Relaxed structures: Pn-3m SiC2N4(111) on P-421m BaTe3(101)

2 cells of SiC2N4(111) on 2 of BaTe3(101), with [10-1] along [10-1]; the film is strained by −2.0% and −2.9% in the plane and +4.3% along its normal. The learned potential PET-MAD placed the film on the substrate, for up to three pairs of terminations. DFT then relaxed up to 6 Å on each side of the interface, with the rest of the substrate held and the rest of the film rigid, and the same atoms of each slab alone.

The interface (24 Ba, 40 C, 80 N, 20 Si and 72 Te atoms), relaxed in r2SCAN+rVV10:
236
Lattice="0 9.1174 0 -15.9417 0 0 0 0 56" pbc="T T F"
Te -10.32 1.037 7.173
Te -2.35 1.037 7.173
Ba -11.868 7.283 8.353
Ba -3.897 7.283 8.353
Te -13.492 4.04 8.71
Te -5.521 4.04 8.71
Te -15.809 6.874 8.651
Te -7.838 6.874 8.651
Te -9.587 4.738 9.138
Te -1.616 4.738 9.138
Te -11.79 1.899 9.369
Te -3.819 1.899 9.369
Ba -7.992 1.724 9.9
Ba -0.021 1.724 9.9
Te -14.264 7.636 10.851
Te -6.293 7.636 10.851
Te -10.255 8.207 11.23
Te -2.284 8.207 11.23
Ba -11.958 5.025 11.915
Ba -3.987 5.025 11.915
Te -15.928 4.834 12.383
Te -7.957 4.834 12.383
Te -13.557 1.945 12.698
Te -5.586 1.945 12.698
Te -9.572 2.645 13.051
Te -1.601 2.645 13.051
Te -11.956 8.857 13.372
Te -3.985 8.857 13.372
Ba -7.971 8.596 13.842
Ba 0 8.596 13.842
Te -14.341 5.444 14.605
Te -6.37 5.444 14.605
Te -10.356 6.114 15.014
Te -2.385 6.114 15.014
Ba -11.956 2.963 15.777
Ba -3.985 2.963 15.777
Te -7.971 2.702 16.247
Te 0 2.702 16.247
Te -13.557 8.913 16.568
Te -5.586 8.913 16.568
Te -9.572 0.496 16.921
Te -1.601 0.496 16.921
Te -11.956 6.708 17.242
Te -3.985 6.708 17.242
Ba -7.971 6.447 17.712
Ba 0 6.447 17.712
Te -14.341 3.295 18.475
Te -6.37 3.295 18.475
Te -10.356 3.965 18.883
Te -2.385 3.965 18.883
Ba -11.956 0.814 19.646
Ba -3.985 0.814 19.646
Te -7.971 0.553 20.116
Te 0 0.553 20.116
Te -13.557 6.764 20.437
Te -5.586 6.764 20.437
Te -9.572 7.465 20.79
Te -1.601 7.465 20.79
Te -11.956 4.559 21.112
Te -3.985 4.559 21.112
Ba -7.971 4.298 21.581
Ba 0 4.298 21.581
Te -14.341 1.146 22.345
Te -6.37 1.146 22.345
Te -10.356 1.816 22.753
Te -2.385 1.816 22.753
Ba -11.956 7.782 23.516
Ba -3.985 7.782 23.516
Te -7.971 7.521 23.986
Te 0 7.521 23.986
Te -13.557 4.615 24.307
Te -5.586 4.615 24.307
Te -1.6 5.308 24.62
Te -9.526 5.305 24.756
Te -11.955 2.414 24.953
Te -4.023 2.39 24.957
Ba -7.952 2.146 25.498
Ba -0.075 2.164 25.465
Te -6.339 8.1 26.186
Te -14.315 8.141 26.25
Te -2.376 8.72 26.545
Te -10.362 8.797 26.514
Ba -3.906 5.514 27.37
Ba -11.967 5.63 27.416
Te -0.07 5.244 27.749
Te -8.071 5.449 27.716
Te -5.624 2.405 28.173
Te -1.666 3.094 28.464
Te -9.595 3.314 28.56
Te -3.937 0.291 28.719
Te -11.953 8.926 28.743
Te -13.329 2.615 29.245
Ba -8.082 0.013 29.309
Ba -0.11 8.963 29.306
Te -14.414 5.259 30.032
Te -6.225 5.668 29.999
N -1.555 7.637 30.878
N -9.373 0.516 31.394
N -13.727 0.112 31.52
Si -14.039 1.784 31.534
N -15.731 1.821 31.618
N -5.884 8.867 31.651
C -12.996 8.317 31.873
C -5.165 0.689 31.957
Si -6.153 7.213 31.99
C -1.297 7.199 31.967
N -4.498 1.667 32.145
C -0.844 2.19 32.104
N -12.344 7.346 32.112
C -9.172 1.354 32.225
N -1.909 2.508 32.536
N -9.851 6.285 32.644
N -13.271 2.64 32.767
C -12.676 3.705 32.826
N -4.854 6.519 32.842
C -8.73 6.705 32.755
N -3.946 4.279 32.908
N -12.082 4.736 32.912
C -4.413 5.38 32.873
N -7.59 7.095 32.869
N -8.945 2.266 33.047
Si -3.5 2.668 33.088
Si -11.463 6.295 33.111
N -0.99 6.689 33.051
Si -8.966 2.214 34.713
N -3.625 2.171 34.674
N -11.642 6.83 34.676
Si -1 6.763 34.707
N -8.206 0.833 35.323
N -10.559 2.166 35.301
N -8.16 3.586 35.299
N -0.221 5.389 35.304
N -2.582 6.713 35.312
N -0.182 8.137 35.298
C -11.617 2.196 35.866
C -3.652 2.208 35.88
C -15.609 4.485 35.863
C -7.614 4.475 35.896
C -11.623 6.767 35.88
C -3.647 6.755 35.866
C -15.585 9.034 35.896
C -7.638 9.043 35.863
N -15.014 3.59 36.399
N -7.044 8.149 36.399
N -15.1 0.82 36.526
N -12.657 2.323 36.455
N -7.129 5.379 36.526
N -4.686 6.882 36.455
Si -14.253 2.219 36.992
Si -6.282 6.778 36.992
N -3.664 2.196 37.083
N -11.635 6.755 37.083
N -14.266 2.218 38.674
N -6.295 6.777 38.674
Si -3.657 2.212 38.756
Si -11.628 6.771 38.756
N -2.793 3.596 39.239
N -10.764 8.155 39.239
N -2.916 0.828 39.334
N -5.258 2.079 39.281
N -10.887 5.387 39.334
N -13.229 6.638 39.281
C -14.28 2.208 39.877
C -6.304 2.196 39.863
C -10.295 4.485 39.861
C -2.3 4.475 39.894
C -14.274 6.755 39.863
C -6.309 6.767 39.877
C -10.271 9.034 39.894
C -2.324 9.043 39.861
N -9.7 3.59 40.397
N -1.73 8.149 40.397
N -9.786 0.82 40.524
N -7.343 2.323 40.452
N -1.815 5.379 40.524
N -15.314 6.882 40.452
Si -8.939 2.219 40.99
Si -0.968 6.778 40.99
N -14.292 2.196 41.08
N -6.321 6.755 41.08
N -8.952 2.218 42.671
N -0.981 6.777 42.671
Si -14.285 2.212 42.753
Si -6.314 6.771 42.753
N -13.421 3.596 43.236
N -5.45 8.155 43.236
N -13.544 0.828 43.331
N -15.886 2.079 43.278
N -5.573 5.387 43.331
N -7.915 6.638 43.278
C -8.966 2.208 43.875
C -0.99 2.196 43.861
C -12.928 4.475 43.891
C -4.981 4.485 43.858
C -8.961 6.755 43.861
C -0.995 6.767 43.875
C -12.952 9.043 43.858
C -4.957 9.034 43.891
N -4.424 3.531 44.334
N -12.395 8.09 44.334
N -2.053 2.22 44.415
N -10.024 6.779 44.415
N -4.427 0.787 44.52
N -12.397 5.346 44.52
Si -3.641 2.202 45.042
Si -11.612 6.761 45.042
N -8.923 2.201 45.074
N -0.952 6.76 45.074
Si -9.058 1.929 46.694
N -3.634 2.342 46.69
Si -1.087 6.488 46.694
N -11.605 6.901 46.69
N -8.622 0.345 47.107
N -0.651 4.904 47.107
N -10.643 2.204 47.204
N -2.672 6.763 47.204
C -0.196 3.848 47.334
C -8.167 8.407 47.334
C -11.795 2.407 47.402
C -3.824 6.965 47.402
N -8.069 3.041 47.513
N -0.098 7.599 47.513
Si -14.406 1.874 47.623
N -15.82 2.683 47.59
N -12.993 2.681 47.591
C -7.31 3.943 47.643
Si -6.435 6.432 47.623
N -7.849 7.242 47.59
N -5.022 7.239 47.591
C -15.281 8.502 47.643
N -14.379 0.232 47.798
C -4.178 2.008 47.774
N -6.409 4.791 47.798
C -12.149 6.567 47.774
N -4.614 1.711 48.83
N -12.585 6.269 48.83

The strained slab of Pn-3m SiC2N4(111) alone (40 C, 80 N and 20 Si atoms), relaxed in r2SCAN+rVV10:
140
Lattice="0 9.1174 0 -15.9417 0 0 0 0 30.24" pbc="T T F"
N -10.062 0.105 6.753
N -0.063 2.353 6.83
N -8.061 6.704 6.84
N -6.454 9.039 6.839
N -2.018 8.974 6.829
N -14.455 9.082 6.848
C -5.681 0.865 6.932
C -1.268 2.533 6.91
N -10.401 6.166 6.931
C -9.265 6.518 6.901
N -4.995 1.835 6.959
N -2.402 2.889 6.958
N -13.019 7.152 6.992
C -13.693 8.131 6.953
Si -14.629 1.555 7.113
Si -6.659 7.455 7.115
C -9.559 1.077 7.201
C -1.555 7.967 7.245
N -13.321 2.406 7.592
N -5.372 6.573 7.59
N -8.997 2.137 7.682
C -12.905 3.556 7.711
C -4.956 5.424 7.718
N -1.04 6.87 7.688
Si -3.856 2.766 7.806
N -12.446 4.637 7.843
Si -11.847 6.23 7.801
N -4.499 4.344 7.866
Si -8.975 2.203 9.34
N -3.632 2.162 9.332
Si -1.006 6.744 9.343
N -11.601 6.812 9.333
N -8.148 3.588 9.915
N -0.216 5.339 9.892
N -8.194 0.85 10.024
N -10.546 2.17 10.008
N -2.574 6.661 10.016
N -0.177 8.076 10.038
C -11.626 2.183 10.527
C -3.66 2.195 10.541
C -15.617 4.471 10.524
C -3.655 6.742 10.527
C -11.631 6.754 10.541
C -7.646 9.03 10.524
C -7.622 4.462 10.557
C -15.593 9.02 10.557
N -12.665 2.309 11.116
N -15.023 3.577 11.06
N -4.694 6.868 11.116
N -7.052 8.135 11.06
N -15.108 0.807 11.187
N -7.137 5.366 11.187
Si -14.261 2.206 11.653
N -3.673 2.183 11.744
N -11.643 6.742 11.744
Si -6.29 6.764 11.653
N -14.274 2.204 13.335
N -6.303 6.763 13.335
Si -3.666 2.199 13.417
Si -11.636 6.758 13.417
N -5.266 2.066 13.942
N -2.802 3.583 13.9
N -13.237 6.625 13.942
N -10.772 8.142 13.9
N -2.924 0.815 13.995
N -10.895 5.373 13.995
C -14.288 2.195 14.538
C -6.312 2.183 14.524
C -10.303 4.471 14.522
C -14.283 6.742 14.524
C -6.317 6.754 14.538
C -2.332 9.03 14.522
C -2.308 4.462 14.555
C -10.279 9.02 14.555
N -7.351 2.309 15.113
N -9.709 3.577 15.058
N -15.322 6.868 15.113
N -1.738 8.135 15.058
N -9.794 0.807 15.185
N -1.823 5.366 15.185
N -14.3 2.183 15.741
Si -8.947 2.206 15.651
N -6.329 6.742 15.741
Si -0.976 6.764 15.651
N -8.96 2.204 17.332
N -0.989 6.763 17.332
Si -14.293 2.199 17.414
Si -6.322 6.758 17.414
N -15.894 2.066 17.939
N -13.429 3.583 17.897
N -7.923 6.625 17.939
N -5.458 8.142 17.897
N -13.552 0.815 17.992
N -5.581 5.373 17.992
C -8.974 2.195 18.536
C -0.998 2.183 18.522
C -4.989 4.471 18.519
C -8.969 6.742 18.522
C -1.003 6.754 18.536
C -12.96 9.03 18.519
C -12.936 4.462 18.552
C -4.965 9.02 18.552
N -4.432 3.518 18.994
N -12.403 8.076 18.994
N -2.061 2.207 19.077
N -10.032 6.766 19.077
N -4.435 0.774 19.181
N -12.406 5.332 19.181
N -8.931 2.187 19.735
Si -3.649 2.188 19.703
Si -11.62 6.747 19.703
N -0.96 6.746 19.735
Si -9.066 1.916 21.355
N -3.642 2.328 21.351
Si -1.095 6.475 21.355
N -11.613 6.887 21.351
N -8.63 0.332 21.768
N -0.659 4.891 21.768
N -10.651 2.191 21.865
N -2.68 6.75 21.865
C -0.204 3.835 21.996
C -8.175 8.393 21.996
C -11.803 2.393 22.063
C -3.833 6.952 22.063
N -8.077 3.027 22.174
N -0.106 7.586 22.174
Si -14.414 1.86 22.285
N -15.828 2.669 22.251
N -13.001 2.667 22.252
C -7.318 3.93 22.304
Si -6.443 6.419 22.285
N -7.857 7.228 22.251
N -5.031 7.226 22.252
C -15.289 8.488 22.304
C -4.186 1.995 22.435
C -12.157 6.553 22.435
N -14.387 0.218 22.459
N -6.417 4.777 22.459
N -4.622 1.697 23.491
N -12.593 6.256 23.491
